Relaxed structures from a DFT study of B on C's site at the threading edge (a-type) dislocation in SiC (P63mc)

They can include metastable forms and reference structures, such as a clean host or a free molecule. Learned potentials proposed many of the starting structures, and made any amorphous part.

The defect in the perfect supercell (BC239Si240, charge +2, net moment 1 μB), relaxed in r2SCAN:
480
Lattice="15.3883 -15.992 0 15.3883 15.992 0 0 0 10.0766" pbc="T T T"
Si 13.844 -13.321 0.001
Si 16.927 -13.257 0.047
Si 12.307 -10.657 0
Si 15.385 -10.639 0.004
Si 18.469 -10.639 0.004
Si 7.694 -7.996 0
Si 10.77 -7.994 0
Si 13.848 -7.987 0.001
Si 16.927 -7.985 0
Si 20.006 -7.987 0.001
Si 6.16 -5.335 0.001
Si 9.234 -5.331 0
Si 12.311 -5.327 0
Si 15.388 -5.325 0
Si 18.466 -5.325 0
Si 21.544 -5.327 0
Si 24.62 -5.331 -0.001
Si 4.632 -2.677 0.004
Si 7.7 -2.668 0
Si 10.774 -2.664 0
Si 13.85 -2.663 -0.001
Si 16.927 -2.662 -0.001
Si 20.004 -2.663 -0.001
Si 23.08 -2.665 -0.001
Si 26.154 -2.668 0
Si 6.172 -0.007 0.004
Si 9.239 -0.001 0
Si 12.312 0.001 0
Si 15.389 0.002 -0.001
Si 18.466 0.002 -0.001
Si 21.542 0.001 -0.001
Si 24.616 -0.001 0
Si 27.682 -0.007 0.003
Si 30.72 -0.037 0.048
Si 4.623 2.671 0.002
Si 7.698 2.668 0
Si 10.774 2.667 -0.001
Si 13.85 2.666 -0.001
Si 16.927 2.666 -0.001
Si 20.004 2.666 -0.001
Si 23.081 2.667 -0.001
Si 26.156 2.668 0
Si 6.159 5.335 0
Si 9.235 5.332 -0.001
Si 12.312 5.331 -0.001
Si 15.389 5.33 -0.001
Si 18.466 5.33 -0.001
Si 21.543 5.331 -0.001
Si 24.619 5.332 -0.001
Si 7.696 7.998 0
Si 10.772 7.996 -0.001
Si 13.85 7.994 -0.001
Si 16.927 7.994 -0.001
Si 20.005 7.994 0
Si 12.306 10.657 0
Si 15.388 10.656 0
Si 18.466 10.656 0
Si 13.834 13.314 0.003
Si 16.927 13.317 0.002
Si 3.133 -0.036 0.05
C 13.848 -13.325 1.885
C 16.927 -13.309 1.914
C 12.309 -10.66 1.887
C 15.386 -10.656 1.887
C 18.468 -10.656 1.887
C 7.694 -7.997 1.887
C 10.771 -7.995 1.887
C 13.848 -7.994 1.887
C 16.927 -7.994 1.887
C 20.006 -7.993 1.887
C 6.155 -5.333 1.887
C 9.232 -5.331 1.887
C 12.31 -5.33 1.887
C 15.388 -5.33 1.887
C 18.466 -5.33 1.887
C 21.545 -5.33 1.887
C 24.622 -5.331 1.887
C 4.618 -2.67 1.887
C 7.694 -2.666 1.888
C 10.771 -2.665 1.887
C 13.849 -2.665 1.887
C 16.927 -2.665 1.887
C 20.005 -2.665 1.887
C 23.083 -2.665 1.887
C 26.16 -2.666 1.887
C 3.091 -0.009 1.915
C 6.159 0 1.887
C 9.234 0 1.887
C 12.311 0 1.887
C 15.388 0 1.887
C 18.466 0 1.887
C 21.543 0 1.887
C 24.62 0 1.887
C 27.696 0 1.886
C 30.765 -0.008 1.913
C 4.618 2.667 1.886
C 7.695 2.666 1.887
C 10.772 2.665 1.887
C 13.85 2.665 1.887
C 16.927 2.664 1.887
C 20.005 2.665 1.887
C 23.082 2.665 1.887
C 26.159 2.666 1.887
C 6.156 5.332 1.887
C 9.234 5.331 1.887
C 12.311 5.33 1.887
C 15.388 5.329 1.887
C 18.466 5.329 1.887
C 21.543 5.33 1.887
C 24.621 5.331 1.887
C 7.695 7.997 1.887
C 10.772 7.995 1.887
C 13.85 7.994 1.887
C 16.927 7.994 1.887
C 20.005 7.994 1.887
C 12.311 10.659 1.887
C 15.388 10.658 1.887
C 18.466 10.659 1.887
C 13.848 13.322 1.886
C 16.927 13.323 1.886
Si 15.381 -14.21 2.523
Si 13.846 -11.545 2.52
Si 16.927 -11.526 2.531
Si 9.232 -8.884 2.519
Si 12.308 -8.881 2.52
Si 15.386 -8.875 2.521
Si 18.468 -8.875 2.521
Si 21.546 -8.881 2.52
Si 7.695 -6.221 2.52
Si 10.771 -6.218 2.52
Si 13.848 -6.214 2.52
Si 16.927 -6.213 2.52
Si 20.006 -6.214 2.52
Si 23.083 -6.218 2.519
Si 6.16 -3.559 2.521
Si 9.235 -3.555 2.52
Si 12.311 -3.552 2.52
Si 15.388 -3.55 2.52
Si 18.466 -3.55 2.52
Si 21.543 -3.552 2.52
Si 24.619 -3.555 2.52
Si 1.539 -0.899 2.525
Si 4.635 -0.899 2.531
Si 7.701 -0.89 2.521
Si 10.775 -0.888 2.52
Si 13.85 -0.887 2.519
Si 16.927 -0.886 2.519
Si 20.004 -0.887 2.519
Si 23.08 -0.888 2.52
Si 26.153 -0.89 2.521
Si 29.219 -0.9 2.529
Si 3.085 1.782 2.524
Si 6.16 1.779 2.52
Si 9.236 1.778 2.52
Si 12.312 1.778 2.519
Si 15.389 1.778 2.519
Si 18.466 1.778 2.519
Si 21.542 1.778 2.519
Si 24.618 1.778 2.519
Si 27.694 1.779 2.52
Si 4.62 4.447 2.52
Si 7.697 4.444 2.519
Si 10.773 4.443 2.519
Si 13.85 4.442 2.519
Si 16.927 4.442 2.519
Si 20.004 4.442 2.519
Si 23.081 4.443 2.519
Si 26.157 4.444 2.519
Si 9.234 7.108 2.519
Si 12.311 7.106 2.519
Si 15.389 7.106 2.519
Si 18.466 7.106 2.519
Si 21.543 7.106 2.519
Si 10.771 9.771 2.519
Si 13.849 9.769 2.519
Si 16.927 9.769 2.519
Si 20.005 9.769 2.52
Si 12.306 12.432 2.521
Si 15.387 12.432 2.52
Si 18.467 12.432 2.52
C 15.386 -14.214 4.408
C 13.849 -11.549 4.413
C 16.927 -11.534 4.411
C 9.233 -8.885 4.413
C 12.31 -8.883 4.413
C 15.387 -8.88 4.413
C 18.467 -8.88 4.413
C 21.544 -8.884 4.413
C 7.695 -6.221 4.413
C 10.771 -6.219 4.413
C 13.849 -6.217 4.413
C 16.927 -6.217 4.413
C 20.006 -6.217 4.413
C 23.083 -6.219 4.413
C 6.157 -3.557 4.413
C 9.233 -3.555 4.413
C 12.31 -3.553 4.413
C 15.388 -3.553 4.413
C 18.466 -3.553 4.413
C 21.544 -3.553 4.413
C 24.621 -3.555 4.413
C 1.539 -0.893 4.409
C 4.629 -0.897 4.411
C 7.697 -0.89 4.413
C 10.773 -0.889 4.413
C 13.85 -0.888 4.413
C 16.927 -0.888 4.413
C 20.005 -0.888 4.413
C 23.082 -0.889 4.413
C 26.157 -0.89 4.413
C 29.225 -0.897 4.41
C 3.08 1.778 4.409
C 6.156 1.776 4.413
C 9.233 1.777 4.413
C 12.311 1.776 4.413
C 15.388 1.776 4.413
C 18.466 1.776 4.413
C 21.544 1.776 4.413
C 24.621 1.777 4.413
C 27.698 1.776 4.413
C 4.617 4.443 4.413
C 7.694 4.442 4.413
C 10.772 4.442 4.413
C 13.85 4.441 4.413
C 16.927 4.441 4.413
C 20.005 4.441 4.413
C 23.082 4.442 4.413
C 26.16 4.442 4.413
C 9.233 7.107 4.413
C 12.311 7.106 4.413
C 15.388 7.106 4.413
C 18.466 7.106 4.413
C 21.544 7.106 4.413
C 10.771 9.771 4.413
C 13.849 9.771 4.413
C 16.927 9.771 4.413
C 20.005 9.771 4.413
C 12.309 12.434 4.413
C 15.388 12.436 4.413
C 18.467 12.436 4.413
Si 13.848 -13.327 5.036
Si 16.927 -13.316 5.016
Si 12.308 -10.66 5.037
Si 15.386 -10.656 5.038
Si 18.468 -10.656 5.038
Si 10.77 -7.996 5.037
Si 13.847 -7.993 5.037
Si 16.927 -7.993 5.038
Si 20.007 -7.994 5.038
Si 6.156 -5.336 5.038
Si 9.232 -5.332 5.038
Si 12.309 -5.33 5.038
Si 15.387 -5.329 5.038
Si 18.467 -5.329 5.038
Si 21.545 -5.33 5.038
Si 24.622 -5.333 5.037
Si 4.619 -2.672 5.038
Si 7.696 -2.668 5.038
Si 10.772 -2.666 5.038
Si 13.849 -2.665 5.038
Si 16.927 -2.665 5.038
Si 20.005 -2.665 5.038
Si 23.082 -2.666 5.038
Si 26.158 -2.668 5.037
Si 3.086 -0.007 5.016
Si 6.16 -0.002 5.038
Si 9.236 0 5.038
Si 12.312 0 5.038
Si 15.389 -0.001 5.038
Si 18.466 -0.001 5.038
Si 21.543 0 5.038
Si 24.618 0 5.037
Si 27.694 -0.002 5.037
Si 4.618 2.665 5.037
Si 7.696 2.665 5.037
Si 10.773 2.665 5.037
Si 13.85 2.664 5.038
Si 16.927 2.664 5.038
Si 20.004 2.664 5.037
Si 23.081 2.665 5.037
Si 26.158 2.665 5.037
Si 6.157 5.331 5.037
Si 9.235 5.33 5.037
Si 12.312 5.329 5.037
Si 15.389 5.328 5.037
Si 18.466 5.328 5.037
Si 21.543 5.328 5.037
Si 24.62 5.33 5.037
Si 7.696 7.996 5.037
Si 10.773 7.993 5.037
Si 13.85 7.992 5.037
Si 16.927 7.992 5.037
Si 20.004 7.992 5.037
Si 23.082 7.993 5.038
Si 12.31 10.656 5.037
Si 15.388 10.656 5.037
Si 18.466 10.656 5.037
Si 13.847 13.32 5.037
Si 16.927 13.323 5.036
Si 15.379 15.985 5.016
C 13.85 -13.326 6.926
C 16.927 -13.304 6.887
C 12.31 -10.661 6.925
C 15.387 -10.657 6.925
C 18.467 -10.657 6.926
C 7.694 -7.997 6.926
C 10.771 -7.995 6.926
C 13.848 -7.994 6.926
C 16.927 -7.993 6.926
C 20.006 -7.994 6.926
C 6.155 -5.332 6.926
C 9.232 -5.331 6.926
C 12.31 -5.33 6.926
C 15.388 -5.329 6.926
C 18.466 -5.329 6.926
C 21.544 -5.33 6.926
C 24.622 -5.331 6.925
C 4.618 -2.669 6.926
C 7.694 -2.666 6.926
C 10.771 -2.665 6.926
C 13.849 -2.665 6.926
C 16.927 -2.665 6.926
C 20.005 -2.665 6.926
C 23.083 -2.665 6.926
C 26.16 -2.666 6.925
C 3.095 -0.011 6.888
C 6.158 0 6.926
C 9.234 0 6.926
C 12.311 0 6.926
C 15.388 0 6.926
C 18.466 0 6.926
C 21.544 0 6.926
C 24.62 0 6.926
C 27.696 -0.001 6.925
C 30.758 -0.011 6.887
C 4.616 2.666 6.926
C 7.694 2.666 6.925
C 10.772 2.665 6.926
C 13.85 2.665 6.926
C 16.927 2.665 6.925
C 20.005 2.665 6.925
C 23.082 2.665 6.925
C 26.16 2.666 6.925
C 6.156 5.331 6.925
C 9.233 5.331 6.925
C 12.311 5.33 6.925
C 15.388 5.329 6.925
C 18.466 5.329 6.925
C 21.543 5.33 6.925
C 24.621 5.331 6.925
C 7.695 7.996 6.925
C 10.772 7.995 6.925
C 13.85 7.994 6.925
C 16.927 7.994 6.925
C 20.005 7.994 6.925
C 12.31 10.659 6.925
C 15.389 10.659 6.925
C 18.466 10.659 6.925
C 13.848 13.323 6.925
C 16.927 13.325 6.926
Si 15.39 -12.438 7.549
Si 18.463 -12.438 7.549
Si 3.078 -1.776 7.549
Si 1.537 0.888 7.482
Si 4.613 0.885 7.549
Si 29.24 0.885 7.547
Si 15.388 14.215 7.548
Si 12.308 -12.438 7.556
Si 10.769 -9.773 7.557
Si 13.845 -9.771 7.556
Si 16.927 -9.77 7.555
Si 20.008 -9.771 7.556
Si 9.231 -7.109 7.557
Si 12.308 -7.106 7.557
Si 15.387 -7.106 7.557
Si 18.467 -7.106 7.557
Si 21.546 -7.107 7.557
Si 4.616 -4.448 7.556
Si 7.694 -4.445 7.557
Si 10.771 -4.442 7.557
Si 13.848 -4.441 7.557
Si 16.927 -4.441 7.557
Si 20.006 -4.442 7.557
Si 23.083 -4.443 7.557
Si 26.16 -4.445 7.556
Si 6.156 -1.779 7.556
Si 9.234 -1.777 7.557
Si 12.311 -1.777 7.557
Si 15.388 -1.777 7.557
Si 18.466 -1.777 7.557
Si 21.543 -1.777 7.557
Si 24.62 -1.777 7.557
Si 27.697 -1.779 7.555
Si 7.697 0.889 7.556
Si 10.773 0.889 7.557
Si 13.85 0.888 7.557
Si 16.927 0.888 7.557
Si 20.004 0.888 7.557
Si 23.081 0.889 7.557
Si 26.157 0.889 7.555
Si 6.157 3.554 7.556
Si 9.235 3.554 7.557
Si 12.312 3.553 7.557
Si 15.389 3.552 7.557
Si 18.466 3.552 7.557
Si 21.543 3.553 7.557
Si 24.619 3.554 7.557
Si 7.697 6.219 7.557
Si 10.773 6.217 7.557
Si 13.85 6.216 7.557
Si 16.927 6.216 7.557
Si 20.004 6.216 7.557
Si 23.081 6.217 7.557
Si 9.234 8.883 7.557
Si 12.312 8.881 7.556
Si 15.389 8.88 7.556
Si 18.465 8.88 7.556
Si 21.543 8.881 7.557
Si 13.85 11.544 7.555
Si 16.927 11.545 7.556
C 15.38 -12.424 9.446
C 18.475 -12.424 9.446
C 13.845 -9.768 9.45
C 20.009 -9.768 9.45
C 4.617 -4.448 9.45
C 3.083 -1.791 9.446
C 27.697 -1.779 9.45
B 1.541 0.895 9.409
C 4.627 0.89 9.447
C 7.697 0.891 9.45
C 26.157 0.89 9.45
C 29.228 0.89 9.446
C 13.849 11.544 9.449
C 16.927 11.545 9.45
C 15.384 14.201 9.446
C 12.309 -12.436 9.45
C 10.77 -9.772 9.451
C 16.927 -9.768 9.45
C 9.232 -7.108 9.451
C 12.309 -7.106 9.451
C 15.388 -7.105 9.451
C 18.467 -7.105 9.451
C 21.545 -7.106 9.451
C 7.694 -4.443 9.451
C 10.771 -4.442 9.451
C 13.849 -4.441 9.451
C 16.927 -4.441 9.451
C 20.005 -4.441 9.451
C 23.083 -4.442 9.451
C 26.16 -4.443 9.451
C 6.157 -1.778 9.451
C 9.233 -1.777 9.451
C 12.31 -1.776 9.451
C 15.388 -1.776 9.451
C 18.466 -1.776 9.451
C 21.544 -1.776 9.451
C 24.621 -1.777 9.451
C 10.772 0.889 9.451
C 13.849 0.889 9.451
C 16.927 0.888 9.451
C 20.005 0.889 9.451
C 23.082 0.889 9.451
C 6.158 3.556 9.45
C 9.234 3.555 9.451
C 12.311 3.554 9.451
C 15.388 3.553 9.451
C 18.466 3.553 9.451
C 21.543 3.554 9.451
C 24.62 3.554 9.451
C 7.696 6.22 9.451
C 10.773 6.219 9.451
C 13.85 6.218 9.451
C 16.927 6.218 9.451
C 20.005 6.218 9.451
C 23.082 6.219 9.451
C 9.234 8.885 9.451
C 12.311 8.883 9.45
C 15.389 8.882 9.451
C 18.466 8.882 9.451
C 21.543 8.883 9.451

The defect in the perfect supercell (BC239Si240, charge -1), relaxed in r2SCAN:
480
Lattice="15.3883 -15.992 0 15.3883 15.992 0 0 0 10.0766" pbc="T T T"
Si 13.849 -13.334 0.002
Si 16.928 -13.334 0.002
Si 12.309 -10.662 -0.001
Si 15.388 -10.666 -0.001
Si 18.467 -10.662 -0.001
Si 4.612 -2.664 -0.001
Si 26.164 -2.664 -0.001
Si 3.072 0.003 0.002
Si 6.155 0 -0.001
Si 24.621 0 -0.001
Si 27.704 0.003 0.002
Si 4.615 2.664 0
Si 26.161 2.664 0
Si 12.312 10.659 -0.001
Si 15.388 10.661 -0.001
Si 18.465 10.659 -0.001
Si 13.855 13.328 0.002
Si 16.921 13.328 0.002
C 13.834 -13.297 1.888
C 16.943 -13.297 1.888
C 15.388 -10.654 1.887
C 12.303 -10.649 1.887
C 18.473 -10.649 1.887
C 7.694 -7.997 1.887
C 10.769 -7.992 1.887
C 13.848 -7.993 1.887
C 16.928 -7.993 1.887
C 20.007 -7.992 1.887
C 6.158 -5.334 1.887
C 9.233 -5.33 1.887
C 12.31 -5.33 1.887
C 15.388 -5.33 1.887
C 18.466 -5.33 1.887
C 21.543 -5.33 1.887
C 24.619 -5.334 1.887
C 4.623 -2.67 1.887
C 7.697 -2.667 1.887
C 10.773 -2.666 1.887
C 13.85 -2.666 1.887
C 16.927 -2.666 1.887
C 20.003 -2.666 1.887
C 23.079 -2.667 1.887
C 26.154 -2.67 1.887
B 0 -0.001 1.89
C 3.112 -0.003 1.888
C 6.17 -0.002 1.887
C 9.239 -0.001 1.887
C 12.313 -0.001 1.887
C 15.388 -0.001 1.887
C 18.464 -0.001 1.887
C 21.537 -0.001 1.887
C 24.606 -0.002 1.887
C 27.665 -0.003 1.888
C 4.62 2.667 1.888
C 7.697 2.664 1.887
C 10.773 2.664 1.887
C 13.85 2.664 1.887
C 16.927 2.664 1.887
C 20.003 2.664 1.887
C 23.08 2.664 1.887
C 26.156 2.667 1.888
C 6.157 5.331 1.887
C 9.233 5.328 1.887
C 12.31 5.328 1.887
C 15.388 5.328 1.887
C 18.466 5.328 1.887
C 21.544 5.328 1.887
C 24.619 5.331 1.887
C 7.694 7.995 1.887
C 10.769 7.989 1.887
C 13.849 7.991 1.887
C 16.928 7.991 1.887
C 20.007 7.989 1.887
C 12.302 10.647 1.887
C 18.474 10.647 1.887
C 15.388 10.655 1.888
C 13.831 13.296 1.888
C 16.946 13.296 1.888
Si 15.388 -14.194 2.524
Si 13.842 -11.543 2.515
Si 16.934 -11.543 2.515
Si 9.233 -8.885 2.518
Si 12.308 -8.881 2.518
Si 15.388 -8.884 2.518
Si 18.469 -8.881 2.518
Si 21.543 -8.885 2.518
Si 7.694 -6.22 2.518
Si 10.771 -6.218 2.518
Si 13.849 -6.219 2.518
Si 16.927 -6.219 2.518
Si 20.006 -6.218 2.518
Si 23.082 -6.22 2.518
Si 6.156 -3.555 2.517
Si 9.233 -3.554 2.518
Si 12.31 -3.554 2.518
Si 15.388 -3.555 2.518
Si 18.466 -3.554 2.518
Si 21.544 -3.554 2.518
Si 24.621 -3.555 2.517
Si 1.558 -0.901 2.524
Si 4.627 -0.888 2.515
Si 7.699 -0.889 2.518
Si 10.774 -0.889 2.518
Si 13.85 -0.889 2.518
Si 16.927 -0.889 2.518
Si 20.003 -0.889 2.518
Si 23.077 -0.889 2.518
Si 26.15 -0.888 2.515
Si 29.219 -0.901 2.524
Si 3.072 1.773 2.515
Si 6.155 1.775 2.517
Si 9.233 1.776 2.517
Si 12.311 1.776 2.518
Si 15.388 1.776 2.518
Si 18.466 1.776 2.518
Si 21.543 1.776 2.517
Si 24.622 1.775 2.517
Si 27.704 1.773 2.515
Si 4.615 4.441 2.517
Si 7.693 4.44 2.517
Si 10.771 4.441 2.517
Si 13.849 4.441 2.517
Si 16.927 4.441 2.517
Si 20.005 4.441 2.517
Si 23.083 4.44 2.517
Si 26.161 4.441 2.517
Si 9.232 7.104 2.518
Si 12.31 7.106 2.517
Si 15.388 7.106 2.517
Si 18.466 7.106 2.517
Si 21.545 7.104 2.518
Si 10.769 9.767 2.518
Si 13.849 9.772 2.517
Si 16.928 9.772 2.517
Si 20.007 9.767 2.518
Si 12.307 12.427 2.515
Si 15.388 12.443 2.515
Si 18.469 12.426 2.515
C 15.388 -14.194 4.433
C 13.847 -11.542 4.411
C 16.929 -11.542 4.411
C 9.233 -8.885 4.413
C 12.309 -8.881 4.413
C 15.388 -8.881 4.413
C 18.467 -8.881 4.413
C 21.543 -8.885 4.412
C 7.695 -6.221 4.413
C 10.772 -6.218 4.413
C 13.849 -6.218 4.413
C 16.927 -6.218 4.413
C 20.005 -6.218 4.413
C 23.081 -6.221 4.413
C 6.159 -3.557 4.412
C 9.235 -3.555 4.413
C 12.311 -3.554 4.413
C 15.388 -3.554 4.413
C 18.465 -3.554 4.413
C 21.542 -3.555 4.413
C 24.618 -3.557 4.412
C 1.558 -0.901 4.433
C 4.625 -0.892 4.411
C 7.698 -0.89 4.413
C 10.774 -0.889 4.413
C 13.85 -0.889 4.412
C 16.926 -0.889 4.412
C 20.003 -0.889 4.413
C 23.078 -0.89 4.413
C 26.152 -0.892 4.411
C 29.218 -0.901 4.433
C 3.076 1.775 4.413
C 6.156 1.775 4.412
C 9.234 1.776 4.412
C 12.311 1.776 4.412
C 15.388 1.776 4.412
C 18.465 1.776 4.412
C 21.543 1.776 4.412
C 24.62 1.776 4.412
C 27.7 1.775 4.413
C 4.617 4.442 4.412
C 7.694 4.441 4.412
C 10.772 4.441 4.412
C 13.849 4.441 4.412
C 16.927 4.441 4.412
C 20.005 4.441 4.412
C 23.082 4.441 4.412
C 26.16 4.442 4.412
C 9.232 7.105 4.412
C 12.31 7.105 4.412
C 15.388 7.105 4.412
C 18.466 7.105 4.412
C 21.545 7.105 4.412
C 10.769 9.768 4.413
C 13.849 9.77 4.412
C 16.928 9.77 4.412
C 20.007 9.768 4.413
C 12.305 12.43 4.411
C 15.388 12.438 4.413
C 18.472 12.43 4.411
Si 13.853 -13.323 5.038
Si 16.923 -13.323 5.038
Si 12.312 -10.661 5.036
Si 15.388 -10.662 5.035
Si 18.465 -10.661 5.036
Si 7.695 -7.998 5.036
Si 10.772 -7.996 5.037
Si 13.85 -7.997 5.036
Si 16.927 -7.997 5.036
Si 20.004 -7.996 5.037
Si 6.156 -5.332 5.036
Si 9.233 -5.331 5.036
Si 12.31 -5.331 5.036
Si 15.388 -5.331 5.036
Si 18.466 -5.331 5.036
Si 21.543 -5.331 5.036
Si 24.621 -5.332 5.036
Si 4.616 -2.667 5.035
Si 7.694 -2.666 5.036
Si 10.772 -2.666 5.036
Si 13.849 -2.666 5.036
Si 16.927 -2.666 5.036
Si 20.005 -2.666 5.036
Si 23.082 -2.666 5.036
Si 26.16 -2.666 5.035
Si 0 -0.001 5.014
Si 3.079 -0.007 5.038
Si 6.155 -0.002 5.036
Si 9.233 -0.001 5.036
Si 12.311 -0.001 5.036
Si 15.388 -0.001 5.036
Si 18.466 -0.001 5.036
Si 21.543 -0.001 5.036
Si 24.621 -0.002 5.036
Si 27.697 -0.006 5.038
Si 4.611 2.661 5.035
Si 7.692 2.663 5.036
Si 10.771 2.664 5.036
Si 13.849 2.665 5.036
Si 16.927 2.665 5.036
Si 20.006 2.664 5.036
Si 23.085 2.663 5.036
Si 26.165 2.661 5.035
Si 6.153 5.328 5.036
Si 9.231 5.329 5.036
Si 12.31 5.33 5.036
Si 15.388 5.331 5.036
Si 18.466 5.33 5.036
Si 21.545 5.329 5.036
Si 24.623 5.328 5.036
Si 7.693 7.994 5.036
Si 10.77 7.994 5.036
Si 13.849 7.997 5.036
Si 16.927 7.997 5.036
Si 20.006 7.994 5.036
Si 12.309 10.66 5.036
Si 15.388 10.666 5.035
Si 18.467 10.66 5.036
Si 13.844 13.326 5.038
Si 16.933 13.326 5.038
C 13.845 -13.32 6.923
C 16.931 -13.32 6.923
C 12.309 -10.659 6.925
C 15.388 -10.66 6.925
C 18.468 -10.659 6.925
C 7.694 -7.997 6.925
C 10.771 -7.995 6.925
C 13.849 -7.995 6.925
C 16.927 -7.995 6.925
C 20.006 -7.995 6.925
C 6.156 -5.333 6.925
C 9.233 -5.331 6.925
C 12.31 -5.331 6.925
C 15.388 -5.331 6.925
C 18.466 -5.331 6.925
C 21.544 -5.331 6.925
C 24.62 -5.333 6.925
C 4.618 -2.667 6.925
C 7.695 -2.666 6.925
C 10.772 -2.666 6.925
C 13.85 -2.666 6.925
C 16.927 -2.666 6.925
C 20.004 -2.666 6.925
C 23.081 -2.666 6.925
C 26.159 -2.667 6.925
C 0 -0.001 6.914
C 3.086 -0.001 6.923
C 6.158 -0.001 6.925
C 9.235 -0.001 6.925
C 12.311 -0.001 6.925
C 15.388 -0.001 6.925
C 18.465 -0.001 6.925
C 21.541 -0.001 6.925
C 24.618 -0.001 6.925
C 27.69 -0.001 6.923
C 4.618 2.665 6.925
C 7.695 2.664 6.925
C 10.772 2.664 6.925
C 13.85 2.664 6.925
C 16.927 2.664 6.925
C 20.004 2.664 6.925
C 23.081 2.664 6.925
C 26.158 2.665 6.925
C 6.156 5.33 6.925
C 9.233 5.329 6.925
C 12.311 5.329 6.925
C 15.388 5.329 6.925
C 18.466 5.329 6.925
C 21.543 5.329 6.925
C 24.62 5.33 6.925
C 7.694 7.995 6.925
C 10.771 7.993 6.925
C 13.849 7.993 6.925
C 16.927 7.993 6.925
C 20.005 7.993 6.925
C 12.309 10.657 6.925
C 15.388 10.658 6.924
C 18.467 10.657 6.925
C 13.845 13.318 6.923
C 16.931 13.318 6.923
Si 1.542 0.889 7.547
Si 29.235 0.889 7.547
Si 15.388 14.21 7.547
Si 12.311 -12.44 7.559
Si 15.388 -12.442 7.557
Si 18.465 -12.44 7.559
Si 10.772 -9.774 7.556
Si 13.85 -9.775 7.557
Si 16.927 -9.775 7.557
Si 20.004 -9.774 7.556
Si 9.232 -7.108 7.556
Si 12.31 -7.109 7.556
Si 15.388 -7.109 7.556
Si 18.466 -7.109 7.556
Si 21.544 -7.108 7.556
Si 4.615 -4.442 7.556
Si 7.693 -4.443 7.556
Si 10.771 -4.443 7.556
Si 13.849 -4.444 7.556
Si 16.927 -4.444 7.556
Si 20.005 -4.443 7.556
Si 23.084 -4.443 7.556
Si 26.161 -4.442 7.556
Si 3.074 -1.776 7.557
Si 6.153 -1.777 7.556
Si 9.232 -1.778 7.556
Si 12.31 -1.778 7.556
Si 15.388 -1.778 7.556
Si 18.466 -1.778 7.556
Si 21.544 -1.778 7.556
Si 24.623 -1.777 7.556
Si 27.702 -1.776 7.557
Si 4.615 0.887 7.559
Si 7.693 0.887 7.556
Si 10.771 0.887 7.556
Si 13.849 0.887 7.556
Si 16.927 0.887 7.556
Si 20.005 0.887 7.556
Si 23.083 0.887 7.556
Si 26.161 0.887 7.559
Si 6.153 3.552 7.556
Si 9.232 3.552 7.556
Si 12.31 3.553 7.556
Si 15.388 3.553 7.556
Si 18.466 3.553 7.556
Si 21.544 3.552 7.556
Si 24.623 3.552 7.556
Si 7.693 6.218 7.556
Si 10.771 6.218 7.556
Si 13.849 6.219 7.556
Si 16.927 6.219 7.556
Si 20.005 6.218 7.556
Si 23.083 6.218 7.556
Si 9.233 8.884 7.556
Si 12.31 8.883 7.556
Si 15.388 8.885 7.556
Si 18.466 8.883 7.556
Si 21.543 8.884 7.556
Si 13.85 11.549 7.559
Si 16.927 11.549 7.559
C 1.552 0.896 9.424
C 29.224 0.896 9.424
C 15.388 14.198 9.424
C 12.307 -12.434 9.451
C 15.388 -12.438 9.451
C 18.47 -12.434 9.451
C 10.769 -9.771 9.45
C 13.849 -9.772 9.451
C 16.928 -9.772 9.451
C 20.007 -9.771 9.45
C 9.232 -7.107 9.451
C 12.31 -7.107 9.451
C 15.388 -7.107 9.451
C 18.466 -7.107 9.451
C 21.545 -7.107 9.451
C 4.617 -4.445 9.451
C 7.694 -4.443 9.451
C 10.772 -4.443 9.451
C 13.849 -4.443 9.451
C 16.927 -4.443 9.451
C 20.005 -4.443 9.451
C 23.082 -4.443 9.451
C 26.16 -4.445 9.451
C 3.078 -1.778 9.451
C 6.156 -1.778 9.451
C 9.234 -1.778 9.451
C 12.311 -1.778 9.451
C 15.388 -1.778 9.451
C 18.465 -1.778 9.451
C 21.542 -1.778 9.451
C 24.62 -1.778 9.451
C 27.698 -1.778 9.451
C 4.622 0.889 9.451
C 7.698 0.888 9.45
C 10.774 0.887 9.45
C 13.85 0.887 9.45
C 16.926 0.887 9.45
C 20.003 0.887 9.45
C 23.079 0.888 9.45
C 26.154 0.889 9.451
C 6.158 3.554 9.451
C 9.234 3.552 9.45
C 12.311 3.552 9.45
C 15.388 3.552 9.45
C 18.465 3.552 9.45
C 21.542 3.552 9.45
C 24.619 3.554 9.451
C 7.695 6.218 9.451
C 10.772 6.216 9.45
C 13.849 6.216 9.45
C 16.927 6.216 9.45
C 20.005 6.216 9.45
C 23.081 6.218 9.451
C 9.233 8.883 9.451
C 12.309 8.879 9.45
C 15.388 8.88 9.45
C 18.467 8.879 9.45
C 21.543 8.883 9.451
C 13.847 11.543 9.451
C 16.929 11.543 9.451
Si 7.693 -7.997 10.074
Si 10.77 -7.996 10.075
Si 13.849 -7.998 10.075
Si 16.927 -7.998 10.075
Si 20.006 -7.996 10.075
Si 6.153 -5.331 10.075
Si 9.231 -5.331 10.075
Si 12.31 -5.332 10.075
Si 15.388 -5.332 10.075
Si 18.466 -5.332 10.075
Si 21.545 -5.331 10.075
Si 24.623 -5.331 10.075
Si 7.692 -2.665 10.075
Si 10.771 -2.666 10.075
Si 13.849 -2.667 10.075
Si 16.927 -2.667 10.075
Si 20.005 -2.666 10.075
Si 23.084 -2.665 10.075
Si 0 -0.001 10.057
Si 9.233 -0.001 10.075
Si 12.311 -0.001 10.074
Si 15.388 -0.001 10.074
Si 18.465 -0.001 10.074
Si 21.543 -0.001 10.075
Si 7.694 2.664 10.074
Si 10.772 2.664 10.074
Si 13.849 2.664 10.074
Si 16.927 2.664 10.074
Si 20.005 2.664 10.074
Si 23.083 2.664 10.074
Si 6.155 5.329 10.074
Si 9.233 5.329 10.074
Si 12.311 5.329 10.074
Si 15.388 5.329 10.074
Si 18.466 5.329 10.074
Si 21.544 5.329 10.074
Si 24.621 5.329 10.074
Si 7.695 7.995 10.074
Si 10.772 7.994 10.074
Si 13.85 7.995 10.074
Si 16.927 7.995 10.074
Si 20.004 7.994 10.074
